Relaxed structures: Pm-3m ScPt3(110) on Fm-3m Co2FeAl(110)

1 cell of ScPt3(110) on 1 of Co2FeAl(110), with [001] along [1-10]; the film is strained by +0.4% and +0.4% in the plane and −0.1% along its normal. The learned potential PET-MAD placed the film on the substrate, for up to three pairs of terminations. DFT then relaxed up to 6 Å on each side of the interface, with the rest of the substrate held and the rest of the film rigid, and the same atoms of each slab alone.

The strained slab of Pm-3m ScPt3(110) alone (15 Pt and 5 Sc atoms), relaxed in r2SCAN+rVV10:
20
Lattice="3.9907 0 0 0 5.6437 0 0 0 25.6" pbc="T T F"
Pt 3.987 1.375 6.633
Pt 3.987 4.268 6.633
Sc 1.992 0 7.871
Pt 1.991 2.821 7.936
Pt 3.987 1.417 9.33
Pt 3.987 4.224 9.33
Sc 1.992 2.82 10.705
Pt 1.991 5.641 10.709
Pt 3.987 1.408 12.082
Pt 3.987 4.23 12.082
Pt 1.992 2.819 13.486
Sc 1.992 5.641 13.486
Pt 3.987 1.402 14.867
Pt 3.986 4.236 14.868
Sc 1.99 2.82 16.239
Pt 1.992 0.001 16.299
Pt 3.986 1.385 17.763
Pt 3.986 4.252 17.762
Pt 1.99 2.816 18.865
Sc 1.99 0 18.969

The interface (6 Al, 12 Co, 6 Fe, 15 Pt and 5 Sc atoms), relaxed in r2SCAN+rVV10:
44
Lattice="3.9907 0 0 0 5.6437 0 0 0 38.4" pbc="T T F"
Al 1.995 0 6.945
Co 0 1.411 6.945
Fe 1.995 2.822 6.945
Co 0 4.233 6.945
Fe 0 0 8.941
Co 1.995 1.411 8.941
Al 0 2.822 8.941
Co 1.995 4.233 8.941
Al 1.995 0 10.936
Co 0 1.411 10.936
Fe 1.995 2.822 10.936
Co 0 4.233 10.936
Fe 0 0 12.932
Co 1.995 1.411 12.928
Al 0 2.822 12.936
Co 1.995 4.233 12.928
Al 1.995 0 14.905
Co 0 1.399 14.945
Fe 1.995 2.822 14.921
Co 0 4.245 14.944
Co 1.995 1.404 16.887
Al 0 2.822 16.89
Co 1.995 4.24 16.887
Fe 0 0 17.03
Pt 1.995 0.001 18.985
Sc 1.995 2.824 19.161
Pt 3.99 1.396 20.39
Pt 3.99 4.251 20.39
Sc 1.995 0.002 21.83
Pt 1.995 2.824 21.831
Pt 3.99 1.422 23.228
Pt 3.99 4.225 23.228
Pt 1.995 0.002 24.607
Sc 1.995 2.824 24.607
Pt 3.99 1.413 26.011
Pt 3.99 4.235 26.011
Sc 1.996 0.004 27.391
Pt 1.995 2.827 27.389
Pt 0.001 1.411 28.753
Pt 3.99 4.24 28.755
Pt 1.998 0.009 30.163
Sc 1.998 2.831 30.231
Pt 0.002 1.448 31.462
Pt 0.001 4.211 31.464

The strained slab of Pm-3m ScPt3(110) alone (15 Pt and 5 Sc atoms), relaxed in r2SCAN+rVV10:
20
Lattice="3.9907 0 0 0 5.6437 0 0 0 25.6" pbc="T T F"
Sc 1.993 2.827 6.624
Pt 1.994 0.004 6.746
Pt 3.989 1.442 7.827
Pt 3.989 4.209 7.827
Pt 1.993 2.826 9.299
Sc 1.993 0.004 9.355
Pt 3.989 1.425 10.725
Pt 3.989 4.226 10.725
Pt 1.993 0.003 12.113
Sc 1.993 2.825 12.113
Pt 3.989 1.414 13.517
Pt 3.989 4.236 13.517
Sc 1.995 0.005 14.897
Pt 1.994 2.828 14.895
Pt 3.99 1.412 16.26
Pt 3.989 4.242 16.262
Pt 1.996 0.01 17.669
Sc 1.997 2.832 17.737
Pt 0.001 1.449 18.969
Pt 3.99 4.212 18.97
